Relaxed surfaces of Zn2GaBO5 (Pbam)

Miller indices refer to the conventional cell with roughly a = 9.3 Å, b = 12.2 Å, c = 3.0 Å. A slab's termination, or an adsorbate's site, needn't be the most stable one. Unless it was free, the lattice is the bulk crystal's, which may come from another functional.

A (001) slab (16 B, 16 Ga, 80 O and 32 Zn atoms), relaxed in r2SCAN with the first 72 atoms held:
144
Lattice="9.3826 0 0 0 12.1929 0 0 0 24.4427" pbc="T T F"
Zn 0 0 9.971
O 3.531 0.999 9.971
O 1.016 1.743 9.971
Zn 4.671 2.703 9.971
Zn 9.362 3.393 9.971
O 5.708 4.354 9.971
O 8.222 5.097 9.971
Zn 4.691 6.096 9.971
O 1.16 7.095 9.971
O 3.675 7.839 9.971
Zn 0.021 8.8 9.971
Zn 4.712 9.49 9.971
O 8.366 10.45 9.971
O 5.851 11.194 9.971
Zn 4.691 0 11.471
O 7.91 0.488 11.471
Ga 2.241 1.424 11.471
O 5.82 1.684 11.471
B 7.19 1.671 11.471
O 7.868 2.876 11.471
O 3.176 3.221 11.471
O 1.129 4.413 11.471
B 2.499 4.425 11.471
Ga 6.932 4.672 11.471
O 3.218 5.608 11.471
Zn 0 6.096 11.471
O 6.164 6.584 11.471
Ga 2.451 7.521 11.471
B 6.884 7.768 11.471
O 8.254 7.78 11.471
O 6.206 8.972 11.471
O 1.515 9.317 11.471
B 2.192 10.521 11.471
O 3.563 10.509 11.471
Ga 7.142 10.769 11.471
O 1.473 11.705 11.471
Zn 0 0 12.972
O 3.531 0.999 12.972
O 1.016 1.743 12.972
Zn 4.671 2.703 12.972
Zn 9.362 3.393 12.972
O 5.708 4.354 12.972
O 8.222 5.097 12.972
Zn 4.691 6.096 12.972
O 1.16 7.095 12.972
O 3.675 7.839 12.972
Zn 0.021 8.8 12.972
Zn 4.712 9.49 12.972
O 8.366 10.45 12.972
O 5.851 11.194 12.972
Zn 4.691 0 14.472
O 7.91 0.488 14.472
Ga 2.241 1.424 14.472
O 5.82 1.684 14.472
B 7.19 1.671 14.472
O 7.868 2.876 14.472
O 3.176 3.221 14.472
O 1.129 4.413 14.472
B 2.499 4.425 14.472
Ga 6.932 4.672 14.472
O 3.218 5.608 14.472
Zn 0 6.096 14.472
O 6.164 6.584 14.472
Ga 2.451 7.521 14.472
B 6.884 7.768 14.472
O 8.254 7.78 14.472
O 6.206 8.972 14.472
O 1.515 9.317 14.472
B 2.192 10.521 14.472
O 3.563 10.509 14.472
Ga 7.142 10.769 14.472
O 1.473 11.705 14.472
O 0.791 1.721 7.019
O 5.482 4.375 7.019
O 3.901 7.818 7.019
O 8.592 10.472 7.019
Zn 0 0 7.059
O 3.554 1.184 7.068
Zn 4.563 2.767 7.1
Zn 9.254 3.33 7.1
O 8.246 4.913 7.068
Zn 4.691 6.096 7.059
O 1.137 7.28 7.068
Zn 0.129 8.863 7.1
Zn 4.82 9.426 7.1
O 5.828 11.009 7.068
Zn 4.691 0 8.148
Zn 0 6.096 8.148
Ga 2.214 1.467 8.373
O 5.796 1.652 8.447
O 1.105 4.445 8.447
Ga 6.905 4.629 8.373
Ga 2.478 7.563 8.373
O 8.277 7.748 8.447
O 3.586 10.541 8.447
Ga 7.169 10.726 8.373
O 7.873 0.438 8.458
B 7.157 1.615 8.481
B 2.466 4.481 8.481
O 3.182 5.658 8.458
O 6.201 6.535 8.458
B 6.917 7.712 8.481
B 2.225 10.578 8.481
O 1.509 11.755 8.458
O 7.813 2.813 8.57
O 3.122 3.283 8.57
O 6.26 8.91 8.57
O 1.569 9.38 8.57
Zn 0 0 16.046
O 3.525 1.035 15.998
O 0.937 1.732 16.005
O 5.629 4.364 16.005
O 8.216 5.062 15.998
Zn 4.691 6.096 16.046
O 1.166 7.131 15.998
O 3.754 7.829 16.005
O 8.445 10.461 16.005
O 5.857 11.158 15.998
Zn 4.631 2.718 16.06
Zn 9.323 3.378 16.06
Zn 0.06 8.815 16.06
Zn 4.751 9.475 16.06
Zn 4.691 0 17.338
Ga 2.221 1.46 17.323
Ga 6.912 4.636 17.323
Zn 0 6.096 17.338
Ga 2.47 7.556 17.323
Ga 7.161 10.733 17.323
O 7.744 0.408 17.636
O 7.652 2.856 17.592
O 2.96 3.241 17.592
O 3.052 5.688 17.636
O 6.33 6.505 17.636
O 6.422 8.952 17.592
O 1.731 9.337 17.592
O 1.639 11.784 17.636
O 5.633 1.599 17.66
B 7.004 1.608 17.654
O 0.942 4.498 17.66
B 2.312 4.489 17.654
B 7.07 7.704 17.654
O 8.441 7.695 17.66
B 2.379 10.585 17.654
O 3.75 10.594 17.66

A (101) slab (16 B, 16 Ga, 80 O and 32 Zn atoms), relaxed in r2SCAN with the first 52 atoms held:
144
Lattice="9.8508 0 0 0 12.1929 0 0 0 25.3822" pbc="T T F"
O 4.5 6.584 10.63
O 4.54 8.972 10.643
B 5.185 7.768 10.849
B 5.477 1.671 10.943
Ga 5.231 4.672 10.864
Ga 5.431 10.769 10.928
O 6.122 2.876 11.149
O 6.162 0.488 11.162
O 1.535 0.999 11.257
O 1.672 7.839 11.301
O 6.49 7.78 11.267
Zn 2.621 2.703 11.604
Zn 2.64 6.096 11.611
Zn 7.566 6.096 11.611
Zn 2.66 9.49 11.617
O 3.608 4.354 11.92
O 8.641 4.413 11.954
O 3.745 11.194 11.964
O 9.009 9.317 12.072
O 8.969 11.705 12.059
Ga 9.7 1.424 12.293
B 9.654 10.521 12.278
B 0.095 4.425 12.372
Ga 0.049 7.521 12.357
O 0.74 3.221 12.578
O 0.78 5.608 12.591
O 6.003 5.097 12.686
O 1.108 10.509 12.696
O 6.141 10.45 12.73
Zn 2.183 0 13.04
Zn 7.108 0 13.04
Zn 7.089 3.393 13.033
Zn 7.128 8.8 13.046
O 8.076 1.743 13.349
O 3.258 1.684 13.384
O 8.214 7.095 13.393
O 3.586 6.584 13.488
O 3.626 8.972 13.501
Ga 4.317 4.672 13.722
B 4.271 7.768 13.708
B 4.563 1.671 13.801
Ga 4.517 10.769 13.786
O 5.248 0.488 14.02
O 5.208 2.876 14.007
O 0.621 0.999 14.115
O 5.576 7.78 14.125
O 0.758 7.839 14.159
Zn 1.706 2.703 14.463
Zn 1.726 6.096 14.469
Zn 6.651 6.096 14.469
Zn 1.746 9.49 14.475
O 2.694 4.354 14.778
O 7.629 4.821 7.009
O 8.065 10.455 7.065
O 4.941 1.676 7.445
Zn 8.619 3.249 7.421
Zn 8.803 12.183 7.41
Zn 8.996 8.857 7.466
O 9.621 1.685 7.561
O 5.523 8.959 7.641
O 5.428 6.552 7.731
O 0.159 7.296 7.693
Zn 3.902 0.16 7.828
B 6.129 7.73 7.866
B 6.213 1.594 7.956
O 6.872 0.368 8.08
Zn 8.66 6.064 8.102
Ga 6.484 10.556 8.117
Ga 6.177 4.785 8.154
O 7.426 7.737 8.316
O 6.828 2.746 8.365
O 2.418 1.053 8.51
O 2.647 7.838 8.544
Zn 3.631 6.244 8.703
Zn 3.721 9.309 8.731
Zn 3.529 2.709 8.763
O 4.449 4.394 8.93
O 4.695 11.031 8.897
O 9.534 4.415 8.977
O 0.055 11.744 9.173
Ga 0.702 1.481 9.259
O 0.083 9.379 9.293
B 0.991 4.442 9.407
Ga 0.986 7.517 9.416
B 0.757 10.56 9.407
O 1.624 3.223 9.619
O 1.687 5.599 9.644
O 2.084 10.548 9.747
O 6.855 5.059 9.915
O 7.071 10.427 9.924
Zn 8.015 3.426 10.196
Zn 8.072 8.689 10.193
Zn 8.064 12.166 10.223
Zn 2.955 0.026 10.332
O 4.188 1.664 10.485
O 8.98 1.744 10.466
O 9.136 7.081 10.613
O 2.864 11.181 14.713
O 7.67 4.447 14.881
O 8.117 9.341 14.98
O 8.05 11.732 14.976
Ga 8.828 1.424 15.09
Ga 9.008 7.575 15.144
B 8.986 4.475 15.238
B 8.756 10.556 15.19
O 9.658 3.282 15.383
O 9.679 5.664 15.475
O 5.046 5.078 15.577
O 0.211 10.549 15.601
O 5.248 10.475 15.681
Zn 6.123 0.043 16.065
Zn 6.059 3.375 16.107
Zn 1.251 0.023 16.231
O 7.141 1.755 16.214
O 7.34 7.166 16.246
Zn 6.177 8.873 16.174
O 2.288 1.749 16.335
O 2.881 8.885 16.295
Ga 3.267 4.553 16.545
O 2.744 6.505 16.504
Ga 3.553 10.834 16.486
B 3.615 1.709 16.727
B 3.456 7.702 16.652
O 4.309 0.532 16.814
O 9.637 1.162 16.929
O 4.237 2.938 16.945
Zn 5.771 6.097 17.129
O 4.75 7.682 17.143
O 0.051 7.861 17.108
Zn 0.687 2.886 17.289
Zn 0.769 6.001 17.355
Zn 0.797 9.732 17.528
O 1.752 4.394 17.648
O 2.144 11.089 17.584
Ga 8.047 1.357 17.805
O 6.616 4.558 17.831
Ga 8.234 7.603 17.851
O 7.331 9.289 17.966
O 7.347 11.774 18.007
B 7.926 4.511 18.213
O 8.551 3.246 18.327
B 8.033 10.534 18.258
O 8.643 5.734 18.391
O 9.284 10.464 18.674
